Relaxed crystal structures

BaTa2O3(PO4)2 (R-3m), relaxed in r2SCAN:
{"group": "R-3m", "cell": {"a": 5.29, "c": 29.153}, "sites": [["Ba", "3a", 0, 0, 0], ["Ta", "6c", 0, 0, 0.1292], ["P", "6c", 0, 0, 0.3997], ["O", "6c", 0, 0, 0.3481], ["O", "9d", 0.5, 0, 0.5], ["O", "18h", 0.1588, 0.8412, 0.5819]]}

RbKTa2O6 (Fm-3m), relaxed in r2SCAN:
{"group": "Fm-3m", "cell": {"a": 8.024}, "sites": [["K", "4a", 0, 0, 0], ["Rb", "4b", 0.5, 0.5, 0.5], ["Ta", "8c", 0.25, 0.25, 0.25], ["O", "24d", 0, 0.25, 0.25]]}
